Relaxed structures: W on InP(001)

The contact is strained to fit the semiconductor's face, in one or more orientations, and the learned potential PET-MAD chose the terminations. DFT then relaxed each cell, with the semiconductor's middle held.

A periodic cell with two interfaces (In41P48W72), relaxed in r2SCAN:
161
Lattice="4.1745 8.349 0 -8.349 4.1745 0 0.2018 -2.9358 37.9354" pbc="T T T"
P -4.175 2.087 0
P 0 2.087 0
P -4.175 6.262 0
P 0 6.262 0
P -4.175 10.436 0
In -2.087 2.087 1.476
In -6.262 6.262 1.476
In -2.087 6.262 1.476
In 2.087 6.262 1.476
In -2.087 10.436 1.476
P -6.262 4.175 2.952
P -2.087 4.175 2.952
P 2.087 4.175 2.952
P -2.087 8.349 2.952
P 2.087 8.349 2.952
In 0 0 4.428
In -4.175 4.175 4.428
In 0 4.175 4.428
In -4.175 8.349 4.428
In 0 8.349 4.428
P -4.122 2.099 5.938
P -0.012 2.094 5.885
P -4.189 6.259 5.897
P 0.074 6.259 5.911
P -4.283 10.438 5.915
In -2.047 6.218 7.283
In -2.144 10.499 7.256
In -6.291 6.275 7.362
In -2.012 2.059 7.467
In 2.055 6.318 7.571
P -2.034 8.36 8.64
P -6.456 4.18 8.812
P -2.009 4.246 8.898
P 1.946 4.087 8.959
P 2.196 8.42 9.079
In -4.123 8.034 10.005
In -4.271 4.139 10.055
In -0.086 8.958 10.18
In 0.117 0.077 10.805
In 1.143 3.18 11.308
In -1.365 4.74 11.375
P -4.286 6.126 11.973
P -2.76 1.922 12.229
P -5.741 3.331 12.215
P 2.638 6.063 12.153
P -0.163 7.33 12.178
P -2.904 8.884 12.169
W -3.609 4.024 13.185
W -5.001 8.165 13.243
W -0.784 9.558 13.183
W -6.339 5.423 13.321
W -2.257 6.776 13.292
W 1.966 8.141 13.338
W -3.631 10.994 13.257
W -0.768 2.592 13.411
W 0.612 5.36 13.396
W -0.114 0.522 14.912
W -2.876 1.919 14.916
W -5.664 3.301 14.896
W 1.282 3.293 14.924
W -1.511 4.678 14.903
W -4.302 6.082 14.931
W 2.671 6.076 14.921
W -0.107 7.487 14.908
W -2.897 8.88 14.886
W -0.802 2.6 16.543
W -3.588 3.995 16.505
W -6.372 5.39 16.524
W 0.578 5.381 16.524
W -2.203 6.779 16.495
W -4.986 8.175 16.504
W 1.973 8.171 16.515
W -0.807 9.568 16.491
W -3.591 10.959 16.506
W -0.112 0.518 18.113
W -2.901 1.909 18.114
W -5.677 3.299 18.11
W 1.283 3.303 18.124
W -1.508 4.697 18.115
W -4.282 6.087 18.107
W 2.674 6.089 18.11
W -0.117 7.48 18.099
W -2.891 8.871 18.095
W -2.201 -0.173 19.722
W -4.989 1.217 19.712
W -7.765 2.606 19.727
W -0.809 2.604 19.73
W -3.592 3.996 19.722
W -6.369 5.386 19.728
W 0.581 5.391 19.711
W -2.201 6.784 19.714
W -4.982 8.175 19.721
W -0.114 0.515 21.32
W -2.903 1.906 21.318
W -5.683 3.298 21.325
W 1.283 3.305 21.32
W -1.499 4.697 21.316
W -4.28 6.092 21.317
W 2.666 6.088 21.313
W -0.119 7.479 21.31
W -2.898 8.874 21.321
W -2.211 -0.176 22.946
W -4.995 1.207 22.921
W -7.766 2.606 22.927
W -0.801 2.605 22.912
W -3.599 3.986 22.908
W -6.365 5.385 22.911
W 0.578 5.399 22.884
W -2.183 6.784 22.949
W -4.992 8.185 22.932
W -0.087 0.535 24.504
W -2.911 1.949 24.498
W -1.474 4.673 24.5
W -4.224 6.086 24.516
W 2.617 6.087 24.474
W -2.949 8.876 24.549
W 1.275 3.313 24.559
W -0.103 7.476 24.584
W -5.678 3.301 24.67
P -4.943 1.18 25.584
P 0.582 5.357 25.578
P -6.34 5.461 25.575
P -0.83 2.524 25.69
P -7.933 2.585 25.671
P -3.519 4.071 25.744
P -3.701 7.5 26.454
In 1.601 7.514 27.31
In 2.288 3.478 27.485
In -5.872 3.311 27.603
In -1.465 7.399 27.625
In -2.024 3.366 27.875
P -1.953 1.111 29.012
P -6.066 5.476 29.003
P 2.222 5.553 28.996
P -6.013 1.213 29.067
P -1.833 5.434 29.255
In 0.196 1.185 30.482
In -3.999 9.619 30.455
In -3.978 1.24 30.592
In 0.285 5.372 30.642
In -4.033 5.465 30.574
P 0.201 -0.862 32.013
P -3.972 3.349 32.035
P 0.208 3.252 32.034
P -3.985 7.56 32.02
P 0.204 7.497 32.062
In -1.885 -0.849 33.508
In -6.06 3.326 33.508
In -1.885 3.326 33.508
In 2.289 3.326 33.508
In -1.885 7.5 33.508
P -6.06 1.239 34.984
P -1.885 1.239 34.984
P -6.06 5.413 34.984
P -1.885 5.413 34.984
P 2.289 5.413 34.984
In -3.973 1.239 36.46
In 0.202 1.239 36.46
In -3.973 5.413 36.46
In 0.202 5.413 36.46
In -3.973 9.588 36.46

A periodic cell with two interfaces (In40P49W72), relaxed in r2SCAN:
161
Lattice="4.1745 8.349 0 -8.349 4.1745 0 -2.2567 -2.55 38.8972" pbc="T T T"
P -4.175 2.087 0
P 0 2.087 0
P -4.175 6.262 0
P 0 6.262 0
P -4.175 10.436 0
In -2.087 2.087 1.476
In -6.262 6.262 1.476
In -2.087 6.262 1.476
In 2.087 6.262 1.476
In -2.087 10.436 1.476
P -6.262 4.175 2.952
P -2.087 4.175 2.952
P -6.262 8.349 2.952
P -2.087 8.349 2.952
P 2.087 8.349 2.952
In -8.349 4.174 4.428
In -4.175 4.175 4.428
In 0 4.175 4.428
In -4.175 8.349 4.428
In 0 8.349 4.428
P -4.186 2.071 5.901
P -0.073 2.089 5.879
P -4.104 6.278 5.904
P -0.038 6.28 5.908
P -4.2 10.429 5.926
In -6.272 6.282 7.213
In -2.133 2.06 7.424
In 2.03 6.307 7.388
In -2.09 10.357 7.381
In -2.052 6.353 7.493
P -6.246 4.209 8.68
P -6.439 8.3 8.747
P -2.182 4.196 8.874
P 2.072 8.329 8.967
P -2.052 8.431 9.086
In -4.408 8.409 10.238
In -0.124 3.632 10.317
In -8.195 4.069 10.284
In -4.323 4.591 10.311
In 0.127 8.909 10.706
P -5.592 2.871 12.236
P 0.719 5.268 12.249
P -6.557 6.143 12.192
P -4.512 10.307 12.175
P -1.434 0.865 12.317
P -2.39 3.993 12.328
P -3.31 7.139 12.28
W -3.504 1.883 13.222
W -0.317 2.952 13.195
W -7.621 4.041 13.186
W -4.505 5.035 13.177
W -5.547 8.166 13.214
W -1.383 6.061 13.358
W 1.856 7.142 13.362
W -2.485 9.276 13.37
W -6.575 6.109 14.839
W -0.328 8.197 14.81
W -1.355 0.926 14.88
W -5.542 3.002 14.853
W -2.415 4.008 14.872
W 0.734 5.034 14.856
W -3.477 7.144 14.878
W -4.487 10.293 14.865
W -0.323 2.978 16.348
W -7.63 4.025 16.346
W -4.506 5.06 16.342
W -5.544 8.194 16.349
W -3.462 1.934 16.351
W -1.374 6.101 16.373
W 1.756 7.151 16.367
W -2.411 9.237 16.374
W -1.374 0.89 17.908
W -5.547 2.976 17.907
W -2.415 4.018 17.907
W 0.712 5.071 17.903
W -6.587 6.113 17.906
W -3.452 7.154 17.911
W -0.326 8.198 17.906
W -4.502 10.29 17.906
W -3.461 1.93 19.442
W -0.328 2.979 19.45
W -7.633 4.025 19.445
W -1.372 6.115 19.449
W -5.546 8.198 19.444
W -2.411 9.241 19.447
W -4.503 5.067 19.45
W 1.754 7.156 19.451
W -1.376 0.892 20.988
W -5.547 2.975 20.985
W -2.412 4.023 20.989
W 0.712 5.072 20.985
W -6.59 6.111 20.988
W -3.457 7.156 20.991
W -0.33 8.196 20.988
W -4.507 10.286 20.987
W -3.463 1.933 22.519
W -0.326 2.979 22.548
W -4.506 5.068 22.546
W -1.376 6.115 22.53
W 1.758 7.159 22.542
W -5.547 8.197 22.545
W -2.424 9.246 22.522
W -7.639 4.03 22.553
W -1.349 0.893 24.042
W -5.553 3.002 24.017
W -2.407 4.012 24.03
W 0.751 5.056 24.012
W -3.492 7.142 24.04
W -4.516 10.287 24.022
W -6.59 6.1 24.055
W -0.328 8.202 24.085
W -6.636 0.907 25.538
W -3.424 2.013 25.525
W -1.385 6.023 25.534
W -2.467 -1.146 25.671
W -0.315 2.971 25.708
W -7.666 4.032 25.716
W -4.535 5.072 25.68
W -5.575 8.192 25.7
P -8.705 1.917 26.566
P -5.56 2.84 26.613
P 0.689 5.136 26.576
P -3.258 7.157 26.65
P -1.479 0.943 26.657
P -2.39 4.042 26.721
P -6.558 6.083 26.701
In -3.797 -0.601 28.184
In -0.275 3.553 28.61
In -8.106 3.853 28.583
In -4.89 8.002 28.58
In -4.287 3.94 28.659
P -4.265 1.583 29.807
P -0.192 5.809 29.931
P -8.498 1.714 30.021
P -0.136 1.604 30.213
P -4.395 5.971 30.15
In -6.341 1.588 31.403
In -2.337 1.626 31.512
In 1.89 5.844 31.472
In -2.213 5.853 31.51
In -6.413 5.806 31.683
P -2.274 -0.452 32.995
P -6.416 3.64 32.993
P -2.264 3.734 32.971
P -2.239 7.922 32.988
P -6.43 7.957 33.018
In -4.344 -0.463 34.47
In -8.518 3.712 34.47
In -4.344 3.712 34.47
In -0.17 3.712 34.47
In -4.344 7.886 34.47
P -8.518 1.624 35.945
P -4.344 1.624 35.945
P -0.17 1.624 35.945
P -4.344 5.799 35.945
P -0.17 5.799 35.945
In -6.431 1.624 37.421
In -2.257 1.624 37.421
In -6.431 5.799 37.421
In -2.257 5.799 37.421
In 1.918 5.799 37.421

A periodic cell with two interfaces (In40P47W72), relaxed in r2SCAN:
159
Lattice="4.1745 8.349 0 -8.349 4.1745 0 -1.1943 0.9095 38.1707" pbc="T T T"
P -4.175 2.087 0
P 0 2.087 0
P -4.175 6.262 0
P 0 6.262 0
P -4.175 10.436 0
In -2.087 2.087 1.476
In -6.262 6.262 1.476
In -2.087 6.262 1.476
In 2.087 6.262 1.476
In -2.087 10.436 1.476
P -6.262 4.175 2.952
P -2.087 4.175 2.952
P -6.262 8.349 2.952
P -2.087 8.349 2.952
P 2.087 8.349 2.952
In -4.175 4.175 4.428
In 0 4.175 4.428
In -4.175 8.349 4.428
In 0 8.349 4.428
In -4.174 12.523 4.428
P 0.001 2.088 5.868
P -0.053 6.264 5.877
P -4.218 10.429 5.928
P 0.049 10.437 5.922
P -4.155 6.271 5.964
In -2.077 10.402 7.322
In -2.013 2.132 7.409
In 1.991 6.239 7.372
In -6.308 6.341 7.371
In -2.047 6.207 7.466
P -6.235 4.178 8.755
P 1.962 8.36 8.807
P -6.549 8.39 8.912
P -2.121 8.351 8.931
P -1.865 4.146 9.009
In -4.224 12.167 10.086
In -4.104 4.131 10.235
In -4.369 8.179 10.173
In -0.082 8.566 10.462
In -0.011 4.287 11.059
P -4.259 10.075 11.898
P -3.074 5.758 12.039
P -5.8 6.933 12.014
P 0.973 6.869 12.003
P -3.267 2.155 12.096
P -0.225 1.062 12.179
P -5.988 3.484 12.218
W 0.707 2.896 13.698
W 2.794 7.108 13.661
W -2.138 4.271 13.8
W -4.885 5.651 13.797
W -2.4 7.194 13.838
W -5.207 8.534 13.781
W -0.005 8.472 13.756
W -2.769 9.915 13.819
W -1.774 1.547 13.913
W 0.264 5.576 13.857
W -4.55 2.876 13.997
W -7.314 4.332 14.02
W -0.714 3.585 16.036
W -3.477 4.991 16.032
W 1.736 5.013 15.971
W -6.264 6.416 16.013
W -1.06 6.399 15.988
W -3.831 7.789 15.992
W 1.371 7.766 15.994
W -4.185 10.573 16.02
W -0.383 0.828 16.105
W -3.142 2.206 16.124
W -5.921 3.615 16.149
W -1.383 9.182 16.069
W -2.093 4.325 18.244
W 0.336 5.695 18.241
W -7.66 7.106 18.22
W -2.45 7.088 18.248
W -5.226 8.485 18.24
W -5.587 11.256 18.25
W -1.755 1.515 18.288
W -4.527 2.912 18.301
W -7.32 4.314 18.285
W -4.875 5.712 18.253
W -0.022 8.457 18.256
W -2.803 9.864 18.251
W -3.147 2.213 20.497
W -5.928 3.596 20.504
W -0.711 3.61 20.459
W -8.712 4.995 20.493
W -3.492 4.999 20.47
W -6.262 6.407 20.458
W -1.056 6.401 20.495
W -3.828 7.794 20.48
W 1.376 7.785 20.487
W -6.619 9.181 20.461
W -1.403 9.173 20.495
W -4.189 10.566 20.48
W -7.658 7.1 22.618
W -1.753 1.519 22.72
W -7.305 4.324 22.671
W -2.095 4.299 22.678
W -4.881 5.707 22.66
W 0.32 5.701 22.689
W -2.457 7.068 22.728
W -5.226 8.505 22.703
W -2.792 9.862 22.745
W -5.578 11.261 22.707
W -4.536 2.921 22.76
W -0.017 8.489 22.75
W -0.603 3.607 24.801
W -6.336 6.412 24.802
W -8.686 5.013 24.852
W -3.467 5.022 24.865
W 1.351 7.732 24.871
W -1.447 9.077 24.928
W -6.63 9.192 24.871
W -4.129 10.644 24.862
W -3.138 2.246 25.017
W -5.928 3.661 24.966
W -1.07 6.38 25.029
W -3.885 7.768 24.958
P -1.893 4.366 26.616
P -4.965 5.744 26.621
P 2.256 9.134 26.647
P -5.009 9.253 26.652
P -0.84 10.551 26.704
In -7.538 7.208 27.436
In 0.526 7.019 27.56
In -2.724 7.458 27.61
In -3.341 11.467 27.598
In -3.316 2.99 28.48
P 0.854 5.023 29.189
P -7.509 5.18 29.162
P -3.172 9.406 29.299
P -3.294 5.341 29.412
P 0.849 9.019 29.461
In -5.355 9.257 30.651
In -1.147 0.84 30.789
In -1.16 5.071 30.805
In -5.466 5.195 30.76
In -1.221 9.295 30.912
P -1.193 2.959 32.257
P -5.37 3.093 32.274
P -5.387 7.245 32.262
P -1.193 7.155 32.302
P -5.357 11.286 32.257
In -3.282 2.997 33.743
In -7.456 7.171 33.743
In -3.282 7.171 33.743
In 0.893 7.171 33.743
In -3.282 11.346 33.743
P -7.456 5.084 35.219
P -3.282 5.084 35.219
P 0.893 5.084 35.219
P -3.282 9.259 35.219
P 0.893 9.259 35.219
In -1.194 0.909 36.695
In -5.369 5.084 36.695
In -1.194 5.084 36.695
In -5.369 9.259 36.695
In -1.194 9.259 36.695
